Relaxed surfaces of Zn2Sn2SbAs3 (C2)

Miller indices refer to the conventional cell with roughly a = 13.5 Å, b = 6.0 Å, c = 6.0 Å, beta = 116.4°. A slab's termination, or an adsorbate's site, needn't be the most stable one. Unless it was free, the lattice is the bulk crystal's, which may come from another functional.

A (110) slab (9 As, 3 Sb, 6 Sn and 6 Zn atoms), relaxed in r2SCAN+rVV10 with the first 10 atoms held:
24
Lattice="5.9567 0 0 -2.9695 6.6648 0 0 0 29.4718" pbc="T T F"
As -0.121 3.3 11.692
Zn -1.399 5.262 12.46
As 2.978 0.558 12.882
Sn 1.549 2.624 13.615
As 3.108 4.621 14.354
Sn 1.438 6.563 14.973
Sb 0 2.035 15.847
Zn -1.57 4.052 16.383
As -0.121 5.951 17.012
Zn 1.57 1.248 17.78
As 0.238 4.597 7.42
Sn -1.527 6.656 7.848
Zn 4.541 3.087 8.031
As 2.966 1.816 9.198
Sn 1.446 3.951 9.665
Sb 3.146 6.041 10.379
Zn 4.495 1.311 11.085
As 3.029 3.194 18.187
Sn 1.495 5.159 18.938
As -0.015 0.567 19.62
Sn 4.317 2.62 20.392
Zn 1.697 0.502 21.294
Sb 0.335 4.435 21.411
As 2.38 2.595 22.255

A (201) slab (24 As, 8 Sb, 16 Sn and 16 Zn atoms), relaxed in r2SCAN+rVV10:
64
Lattice="5.9434 0 0 0 21.4724 0 0 0 27.5195" pbc="T T F"
As 2.172 3.193 7.565
As 4.2 9.053 7.683
As 1.49 20.048 7.872
Sn 5.002 11.579 8.225
Sb 1.377 15.768 8.252
Sn 2.767 0.82 8.376
Sb 4.267 4.594 8.661
Zn 5.311 7.182 8.681
Zn 2.618 18.028 8.816
Zn 0.301 2.948 9.339
As 1.43 11.674 9.413
Zn 2.736 13.837 9.361
Sn 2.657 9.36 9.776
As 4.758 1.039 9.995
Sn 0.023 20.196 10.074
As 1.172 7.233 10.373
As 4.366 18.176 10.504
Sn 0.049 16.113 10.686
Sn 2.889 5.301 11.015
As 4.471 13.965 11.084
Zn 0.022 12.025 11.444
As 1.453 3.186 11.474
Zn 3.095 1.369 11.876
Sb 4.497 9.836 11.858
Sb 1.73 20.629 12.229
Zn 5.924 7.719 12.466
Zn 3.149 18.456 12.631
As 1.518 16.617 12.866
As 4.392 5.9 13.09
Sn 2.928 14.422 13.177
Sn 5.818 3.717 13.494
As 1.302 12.36 13.527
As 4.273 1.667 13.992
Sn 2.847 10.309 14.026
Sn 5.899 21.077 14.343
As 1.42 8.126 14.43
As 4.49 18.882 14.654
Zn 0.177 17.042 14.888
Zn 2.952 6.307 15.053
Sb 4.702 14.869 15.29
Zn 0.123 12.657 15.644
Sb 1.526 4.19 15.661
As 4.424 10.84 16.046
Zn 2.994 2.001 16.076
As 1.499 0.062 16.435
Sn 5.861 8.725 16.504
Sn 3.021 19.386 16.833
As 1.394 17.322 17.015
As 4.144 6.794 17.147
Sn 2.995 15.303 17.446
As 1.787 12.987 17.525
Sn 5.629 4.666 17.744
As 4.401 2.352 18.107
Zn 5.708 0.19 18.159
Zn 3.273 11.078 18.18
Zn 5.589 17.47 18.703
Zn 2.339 6.845 18.838
Sb 1.295 9.432 18.859
Sn 5.739 13.206 19.144
Sn 2.03 2.447 19.294
Sb 4.349 19.73 19.267
As 4.462 15.451 19.647
As 1.228 4.973 19.837
As 5.143 10.833 19.955

A (110) slab (9 As, 3 Sb, 6 Sn and 6 Zn atoms), relaxed in r2SCAN+rVV10 with the first 10 atoms held:
24
Lattice="5.9567 0 0 -2.9695 6.6648 0 0 0 29.7041" pbc="T T F"
Sb 0 2.035 11.924
Zn -1.57 4.052 12.46
As -0.121 5.951 13.089
Zn 1.57 1.248 13.857
As 2.978 3.208 14.279
Sn 1.549 5.274 15.012
As 0.121 0.606 15.751
Sn 4.407 2.548 16.37
Sb 0 4.685 17.244
Zn 1.399 0.037 17.78
As 0.242 3.397 7.455
Zn 4.616 1.791 7.971
Zn -1.125 4.914 8.743
As 2.898 0.506 8.913
Sn 1.497 2.656 9.661
As 3.095 4.627 10.401
Sn 1.414 6.572 11.059
As 2.88 1.938 18.346
Zn 1.614 3.836 19.179
As 2.867 5.909 19.61
Sn 4.55 1.415 20.37
Sn -0.884 5.56 20.952
As 0.56 3.014 21.247
Sb 2.408 1.354 22.335

A (100) slab (18 As, 6 Sb, 12 Sn and 12 Zn atoms), relaxed in r2SCAN+rVV10 with the first 28 atoms held:
48
Lattice="5.9567 0 0 0 11.8869 0 0 0 32.1768" pbc="T T F"
Zn 4.557 2.972 11.539
Zn 4.557 8.916 11.539
Sn 1.438 0.143 11.583
Sn 1.438 6.087 11.583
As 0.009 1.72 13.106
Sb 2.987 4.351 13.106
As 0.009 7.664 13.106
Sb 2.987 10.295 13.106
Sn 4.537 0.143 14.628
Sn 4.537 6.087 14.628
Zn 1.417 2.972 14.672
Zn 1.417 8.916 14.672
As 2.867 1.563 16.091
As 0.138 4.535 16.086
As 2.867 7.506 16.091
As 0.138 10.478 16.086
Zn 1.588 0.001 17.505
Sn 4.425 3.115 17.548
Zn 1.588 5.944 17.505
Sn 4.425 9.058 17.548
Sb 0.018 1.379 19.071
As 2.996 4.692 19.071
Sb 0.018 7.323 19.071
As 2.996 10.636 19.071
Zn 4.404 0.001 20.638
Sn 1.567 3.115 20.594
Zn 4.404 5.944 20.638
Sn 1.567 9.058 20.594
Sb 5.326 8.027 6.962
As 3.504 10.032 7.079
Sn 1.554 9.009 8.551
Sn 2.314 3.795 8.835
Zn 4.786 6.335 8.882
Zn 4.143 11.458 8.911
As 3.09 1.527 10.027
As 5.935 4.484 10.037
As 3.041 7.485 10.137
As 5.954 10.444 10.155
As 5.921 4.513 22.039
As 3.008 7.472 22.022
As 3.027 1.512 22.14
As 5.872 10.442 22.15
Sn 0.693 0.823 23.343
Zn 4.174 3.365 23.295
Zn 4.819 8.487 23.266
Sn 1.45 6.038 23.625
As 5.457 7.06 25.098
Sb 3.634 5.055 25.215

A (001) slab (18 As, 6 Sb, 12 Sn and 12 Zn atoms), relaxed in r2SCAN+rVV10 with the first 22 atoms held:
48
Lattice="7.2964 0 0 -2.4551 10.8563 0 0 0 30.2777" pbc="T T F"
Zn 2.925 5.204 11.765
Zn -1.95 10.632 11.765
Sb 2.986 0.179 12.473
Sb 5.407 5.607 12.473
Zn -0.531 3.492 13.18
Zn 1.889 8.92 13.18
As 1.781 4.171 13.695
As 4.202 9.599 13.695
Sn 3.078 2.038 14.538
Sn 5.499 7.466 14.538
As 5.547 2.664 15.139
As 0.672 8.092 15.139
Sn 6.732 0.409 15.739
Sn 1.856 5.837 15.739
As 1.889 0.869 16.583
As 4.31 6.297 16.583
Zn 5.35 4.123 17.098
Zn 0.474 9.551 17.098
Sb 0.535 4.526 17.805
Sb 2.955 9.954 17.805
Zn 1.893 2.41 18.513
Zn 4.314 7.839 18.513
Sb 1.885 6.58 7.082
Zn 3.7 5.091 8.192
As -0.196 5.24 8.242
As 4.318 0.011 8.266
Zn -0.489 10.6 8.682
Sn 0.839 2.659 8.922
Sn 2.758 8.5 9.105
As -1.965 9.051 9.771
As 3.138 3.597 9.942
Sn -0.527 6.836 10.363
Sn 4.505 1.438 10.474
As -0.378 1.999 11.237
As 1.855 7.384 11.297
As 4.228 3.082 19.039
As -0.732 8.64 18.973
Sn 0.45 6.485 19.773
Sn 5.521 0.955 19.932
As 2.973 6.93 20.356
As 0.769 1.514 20.578
Sn 3.793 4.59 21.191
Sn -0.401 10.007 21.214
Zn 1.146 3.708 21.73
As -0.91 5.564 21.906
Zn 3.439 8.701 21.931
As 2.025 10.713 22.084
Sb -1.502 8.04 23.044

A (20-1) slab (9 As, 3 Sb, 6 Sn and 6 Zn atoms), relaxed in r2SCAN+rVV10 with the first 10 atoms held:
24
Lattice="5.9434 0 0 -2.9717 6.6717 0 0 0 29.5978" pbc="T T F"
As 1.409 5.283 11.805
Zn -0.001 3.365 12.466
As 1.251 1.334 13.024
Zn 2.971 5.974 13.582
As -1.563 4.056 14.243
Sn 2.829 2.055 14.983
Sb 4.564 0 15.687
Sn -0.143 4.616 16.391
As 1.409 2.616 17.132
Zn -0.001 0.698 17.793
As 1.674 4.036 7.287
Zn -0.011 5.5 7.88
Zn 0.418 2.373 8.481
As 1.333 0.127 8.952
Sn 2.743 4.739 9.61
Sb 4.553 2.71 10.3
Sn 2.857 0.624 11.1
As -1.684 5.325 18.319
Zn 2.884 3.417 18.994
As 4.224 1.408 19.456
Sn -0.035 5.938 20.304
Sn 0.311 1.858 21.023
Sb 2.062 4.324 21.369
As -1.989 6.249 22.078

A (11-1) slab (9 As, 3 Sb, 6 Sn and 6 Zn atoms), relaxed in r2SCAN+rVV10 with the first 8 atoms held:
24
Lattice="7.2964 0 0 -2.4515 6.8799 0 0 0 25.0164" pbc="T T F"
Sn 1.887 0.044 11.348
As -0.64 4.286 11.347
As 4.34 0.988 11.524
Zn 4.344 3.458 11.549
As 3.127 4.453 13.428
Zn 5.38 0.013 13.534
Sn 0.658 3.592 13.533
Sb 0.565 0.816 13.669
As -0.323 4.306 7.001
As 4.398 0.755 7.076
Sn 4.724 3.295 7.585
Zn -0.241 6.628 7.735
As 0.714 1.014 9.197
Zn 0.39 3.479 9.229
Sn 5.552 0.113 9.338
Sb 2.913 4.219 9.456
As 4.141 0.837 15.534
Sn 4.292 3.482 15.595
As -0.548 4.457 15.707
Zn 1.794 0.064 15.909
Zn 0.834 3.153 17.198
Sn 3.434 6.835 17.244
As 0.788 0.901 18.02
Sb 3.117 4.184 18.056

A (010) slab (12 As, 4 Sb, 8 Sn and 8 Zn atoms), relaxed in r2SCAN+rVV10 with the first 12 atoms held:
32
Lattice="5.9567 0 0 0.0177 11.9312 0 0 0 26.1669" pbc="T T F"
As 0.009 5.966 11.364
As 3.108 2.98 11.521
As 2.867 8.951 11.521
Sb 0 0 11.705
Sn 1.438 4.443 12.941
Sn 4.537 7.488 12.941
Zn 4.386 1.567 13.083
Zn 1.588 10.365 13.083
As 2.978 0 14.335
As 5.836 2.985 14.493
As 0.138 8.946 14.493
Sb 2.987 5.966 14.676
As 3.02 0.158 8.312
Zn 1.338 10.461 8.27
As 5.654 8.813 8.399
As 0.387 3.635 8.613
Sb 2.125 5.478 9.017
Sn 1.526 1.616 9.948
Zn 4.412 4.475 10.02
Zn 1.211 7.844 10.024
Sn 4.362 10.472 9.951
Sn 1.481 1.471 15.923
Zn 4.671 4.43 16.026
Sn 4.432 10.373 15.97
Zn 1.394 7.622 16.08
As 2.933 3.196 17.337
As 0.117 5.957 17.368
As 2.77 9.073 17.575
Sb 0.241 11.688 17.821
Zn 4.413 1.538 17.98
Sn 3.747 6.77 18.206
Sn 1.711 4.77 19.219

A (40-1) slab (24 As, 8 Sb, 16 Sn and 16 Zn atoms), relaxed in r2SCAN+rVV10:
64
Lattice="5.9434 0 0 0 21.5018 0 0 0 27.5014" pbc="T T F"
Sn 5.187 13.718 7.252
Sb 3.609 20.629 7.533
As 1.597 14.949 7.673
As 4.412 3.89 7.883
Sn 2.972 1.738 8.297
As 4.514 8.213 8.41
Zn 0.762 17.052 8.508
Zn 3.426 6.045 8.7
As 1.541 19.384 8.824
Zn 3.248 9.984 9.443
As 4.416 12.267 9.413
Zn 5.647 20.933 9.414
Sn 2.909 14.42 9.882
As 1.096 1.424 10.018
Sn 5.716 3.668 10.164
Sb 4.634 16.693 10.24
Sb 1.53 5.793 10.468
Sn 5.708 7.945 10.693
As 1.388 10.023 11.044
Sn 2.835 18.726 11.036
Zn 0.041 12.088 11.293
As 4.36 20.789 11.469
Zn 2.871 1.236 11.798
As 1.281 14.135 11.924
As 4.135 3.305 12.222
Zn 5.927 16.157 12.464
Zn 2.874 5.36 12.681
As 4.333 7.353 12.905
As 1.396 18.065 13.136
Sn 2.781 9.46 13.225
Sb 4.572 11.602 13.48
Sn 5.833 20.194 13.544
Sb 1.6 0.829 14.021
Sn 2.861 13.738 13.957
Sn 5.752 2.97 14.276
As 4.367 15.867 14.365
As 1.361 5.078 14.597
Zn 5.845 7.07 14.82
Zn 2.956 17.775 15.037
As 1.163 9.126 15.28
As 4.253 19.797 15.577
Zn 5.843 11.195 15.703
As 1.388 13.144 16.033
Zn 3.013 0.343 16.208
As 4.36 2.408 16.457
Sn 5.807 15.206 16.465
Sn 2.736 4.486 16.809
Sb 4.501 6.638 17.033
Sn 2.744 8.763 17.338
Sb 1.663 17.24 17.261
As 4.068 11.006 17.484
Sn 5.881 19.513 17.62
As 1.444 0.163 18.088
Zn 0.277 2.447 18.058
Zn 2.676 13 18.088
As 4.513 14.549 18.677
Zn 0.454 6.386 18.801
Zn 3.734 16.88 18.993
As 1.543 4.217 19.091
Sn 0.001 10.693 19.204
As 1.441 8.541 19.619
As 4.569 18.984 19.829
Sb 0.637 13.303 19.968
Sn 2.215 20.215 20.25

A (310) slab (12 As, 4 Sb, 8 Sn and 8 Zn atoms), relaxed in r2SCAN+rVV10 with the first 12 atoms held:
32
Lattice="5.9567 0 0 -2.9695 10.727 0 0 0 27.1128" pbc="T T F"
As 2.849 1.983 11.357
Zn 1.399 0.023 11.752
Sb 0 8.733 12.288
Sn -1.549 6.443 12.588
As 0.121 4.45 13.014
Sn 4.519 2.35 13.362
As -0.009 0.192 13.751
Zn 1.57 9.007 14.356
As 2.849 6.923 14.662
Zn 1.399 4.962 15.058
Sb 2.97 2.945 15.593
Sn 1.42 0.656 15.893
As 2.368 1.594 7.465
As 0.124 7.994 7.78
Zn -1.103 10.082 8.257
Sb 0.535 3.342 8.47
Zn -1.372 6.669 8.962
Sn 4.358 1.61 9.22
As 2.966 10.262 9.791
Sn 1.487 8.146 10.004
As 2.91 5.916 10.472
Zn 1.394 3.896 10.899
As 0.102 9.368 16.33
Sn -1.512 7.321 16.741
As -0.085 5.112 17.039
Zn 4.53 3.144 17.702
As -0.039 1.115 18.075
Zn 1.643 9.751 18.163
Sn 1.796 5.392 18.776
Sb 3.094 7.832 19.218
Sn 2.347 1.02 19.317
As 3.169 3.489 19.805

A (30-1) slab (15 As, 5 Sb, 10 Sn and 10 Zn atoms), relaxed in r2SCAN+rVV10:
40
Lattice="5.9434 0 0 0 16.8732 0 0 0 22.9281" pbc="T T F"
As 1.449 1.94 7.012
Sb 1.578 6.314 6.962
As 1.441 14.838 6.974
As 1.482 10.534 7.097
Zn 0.461 12.728 7.559
Zn 0.231 16.805 7.709
Sn 0.224 4.002 7.768
Sn 0.07 8.479 7.791
Zn 2.742 2.092 9.134
As 4.228 0.109 9.194
Sn 2.658 14.871 9.239
Sb 4.464 12.728 9.299
As 4.114 4.173 9.358
Zn 2.799 6.254 9.399
Sn 2.771 10.527 9.4
As 4.192 8.305 9.594
As 1.312 6.365 11.38
Zn 5.881 8.404 11.435
Sn 5.644 16.85 11.407
Sb 1.498 2.119 11.464
Sn 5.644 4.261 11.522
As 1.149 10.555 11.464
Zn 5.881 12.707 11.493
As 1.312 14.745 11.548
As 4.192 12.806 13.334
Sn 2.771 10.583 13.528
Zn 2.799 14.856 13.529
As 4.114 0.065 13.57
Sb 4.464 8.382 13.629
As 4.228 4.128 13.734
Sn 2.658 6.24 13.69
Zn 2.742 2.145 13.794
Sn 0.07 12.631 15.137
Sn 0.224 0.235 15.161
Zn 0.231 4.305 15.219
Zn 0.461 8.382 15.369
As 1.482 10.576 15.831
As 1.449 2.297 15.917
As 1.441 6.272 15.954
Sb 1.578 14.797 15.967

A (210) slab (15 As, 5 Sb, 10 Sn and 10 Zn atoms), relaxed in r2SCAN+rVV10 with the first 8 atoms held:
40
Lattice="5.9567 0 0 0.0177 16.842 0 0 0 22.9425" pbc="T T F"
As 2.978 5.078 11.35
Sn 1.549 7.27 11.393
Sn 1.438 11.436 11.437
As 2.849 0.981 11.46
As 3.108 9.398 11.464
Zn 1.417 15.823 11.463
Zn 1.57 3.085 11.569
Sb 2.987 13.74 11.592
Sb 3.261 9.523 6.9
As 3.134 0.857 7.033
As 3.111 13.669 7.034
As 3.206 5.236 7.071
Sn 1.955 3.064 7.688
Sn 1.818 7.362 7.682
Zn 1.954 11.653 7.735
Zn 1.951 15.662 7.747
As 0.013 11.393 9.219
Sn 4.491 13.577 9.206
Sn 4.424 0.841 9.328
Zn 4.347 5.352 9.316
Zn 4.416 9.463 9.335
As 5.792 7.359 9.367
As 0.141 15.67 9.378
Sb 5.878 3.224 9.504
As 5.885 15.581 13.43
As 0.088 3.088 13.525
Sn 4.482 0.986 13.557
Sn 4.383 5.143 13.618
As 5.797 11.448 13.563
Sb 0.013 7.441 13.747
Zn 4.272 9.459 13.652
Zn 4.512 13.542 13.72
Sn 1.841 15.607 15.144
Zn 1.82 3.237 15.204
Sn 1.891 11.311 15.164
Zn 2.132 7.261 15.294
As 3.13 5.134 15.867
As 3.246 9.336 15.927
As 3.147 13.503 15.858
Sb 3.111 1.062 16.04

A (101) slab (15 As, 5 Sb, 10 Sn and 10 Zn atoms), relaxed in r2SCAN+rVV10:
40
Lattice="5.9434 0 0 0 16.8482 0 0 0 22.8898" pbc="T T F"
Sb 4.375 4.201 6.754
As 4.252 0.11 7.01
As 4.344 8.46 7.049
As 4.224 12.628 7.081
Zn 5.598 2.051 7.627
Zn 5.525 6.362 7.634
Sn 5.448 14.856 7.695
Sn 5.601 10.594 7.827
As 1.553 1.995 9.171
Sn 3.009 4.201 9.163
Zn 3.174 0.118 9.261
As 1.367 6.269 9.279
Sn 2.909 8.375 9.267
Zn 3.146 12.541 9.37
Sb 1.719 14.747 9.351
As 1.58 10.643 9.543
Sn 0.009 2.079 11.307
Zn 0.077 6.159 11.348
As 4.463 4.259 11.42
Sb 4.652 8.411 11.445
As 4.35 16.836 11.445
Zn 0.077 10.664 11.542
As 4.463 12.564 11.47
Sn 0.009 14.744 11.583
As 1.58 6.18 13.347
Sb 1.719 2.076 13.539
Zn 3.146 4.282 13.519
Sn 2.909 8.447 13.623
As 1.367 10.553 13.611
Zn 3.174 16.705 13.628
Sn 3.009 12.622 13.726
As 1.553 14.828 13.719
Sn 5.601 6.228 15.063
Sn 5.448 1.967 15.195
Zn 5.525 10.461 15.255
Zn 5.598 14.772 15.263
As 4.224 4.195 15.808
As 4.344 8.362 15.841
As 4.252 16.713 15.879
Sb 4.375 12.622 16.136

A (001) slab (18 As, 6 Sb, 12 Sn and 12 Zn atoms), relaxed in r2SCAN+rVV10 with the first 24 atoms held:
48
Lattice="7.2964 0 0 -2.4551 10.8563 0 0 0 30.9854" pbc="T T F"
As 1.889 0.869 11.958
As 4.31 6.297 11.958
Zn 5.35 4.123 12.473
Zn 0.474 9.551 12.473
Sb 0.535 4.526 13.18
Sb 2.955 9.954 13.18
Zn 1.893 2.41 13.888
Zn 4.314 7.839 13.888
As 4.205 3.09 14.403
As -0.67 8.518 14.403
Sn 5.503 0.957 15.246
Sn 0.627 6.385 15.246
As 0.675 1.583 15.846
As 3.096 7.011 15.846
Sn 4.28 4.756 16.447
Sn -0.596 10.184 16.447
As -0.562 5.216 17.29
As 1.858 10.644 17.29
Zn 0.477 3.042 17.805
Zn 2.898 8.47 17.805
Sb 2.959 3.445 18.513
Sb -1.917 8.873 18.513
Zn 4.317 1.329 19.22
Zn -0.559 6.757 19.22
Sb 3.268 0.528 7.439
Zn -1.381 10.359 8.047
As 1.904 4.393 8.937
Zn 1.7 9.431 8.936
As 4.181 9.276 9.174
Zn -0.41 4.03 9.358
Sn 5.555 6.898 9.681
Sn 2.908 2.063 9.796
As 5.411 2.587 10.534
As 0.543 8.04 10.536
Sn 6.758 0.332 11.095
Sn 1.894 5.87 11.136
As 6.583 2.091 19.64
As 1.821 7.358 19.754
Sn -1.985 10.822 20.484
Sn 3.283 5.278 20.653
As 2.925 0.539 21.155
As 5.709 5.984 21.357
Sn 2.008 9.374 21.382
Sn -0.439 3.632 21.762
Zn 3.438 2.363 22.681
As 1.976 4.286 22.708
As 4.054 10.263 22.773
Sb 5.778 1.82 23.714
